Relaxed surfaces of Ta2O5 (C2/c)

Miller indices refer to the conventional cell with roughly a = 12.8 Å, b = 4.8 Å, c = 5.5 Å, beta = 104.3°. A slab's termination, or an adsorbate's site, needn't be the most stable one. Unless it was free, the lattice is the bulk crystal's, which may come from another functional.

A (100) slab with H added as an adsorbate (1 H, 20 O and 8 Ta atoms), relaxed in RPBE with the first 20 atoms held:
29
Lattice="4.972 0 0 0 5.6474 0 0 0 26.4156" pbc="T T F"
O 2.475 1.388 6.19
O 2.497 4.212 6.19
O 4.964 1.406 6.924
Ta 1.356 2.813 6.946
O 0.008 4.23 6.924
Ta 3.616 5.637 6.946
O 1.875 2.795 8.787
O 3.097 5.619 8.787
O 0.241 1.015 10.223
O 4.731 3.839 10.223
Ta 1.247 2.523 10.586
Ta 3.725 5.346 10.586
O 2.814 1.544 11.374
O 2.158 4.368 11.374
O 0.328 2.658 12.541
O 4.644 5.482 12.541
Ta 3.733 1.679 13.33
Ta 1.239 4.503 13.33
O 2.245 0.363 13.693
O 2.727 3.187 13.693
O 4.33 1.414 15.203
O 0.623 4.288 15.207
O 2.378 2.721 16.879
Ta 3.764 1.436 16.979
Ta 1.14 4.171 16.996
O 2.559 5.542 17.221
O 4.883 2.867 17.797
O 0.095 0.118 18.061
H 0.808 0.69 18.396

A (100) slab (20 O and 8 Ta atoms), relaxed in RPBE with the first 20 atoms held:
28
Lattice="4.972 0 0 0 5.6474 0 0 0 26.4156" pbc="T T F"
O 2.475 1.388 6.19
O 2.497 4.212 6.19
O 4.964 1.406 6.924
Ta 1.356 2.813 6.946
O 0.008 4.23 6.924
Ta 3.616 5.637 6.946
O 1.875 2.795 8.787
O 3.097 5.619 8.787
O 0.241 1.015 10.223
O 4.731 3.839 10.223
Ta 1.247 2.523 10.586
Ta 3.725 5.346 10.586
O 2.814 1.544 11.374
O 2.158 4.368 11.374
O 0.328 2.658 12.541
O 4.644 5.482 12.541
Ta 3.733 1.679 13.33
Ta 1.239 4.503 13.33
O 2.245 0.363 13.693
O 2.727 3.187 13.693
O 4.356 1.412 15.132
O 0.616 4.236 15.132
Ta 3.84 1.392 16.972
O 2.471 2.802 16.999
Ta 1.128 4.216 16.973
O 2.499 5.627 17.002
O 0.021 0.008 17.726
O 4.95 2.833 17.727
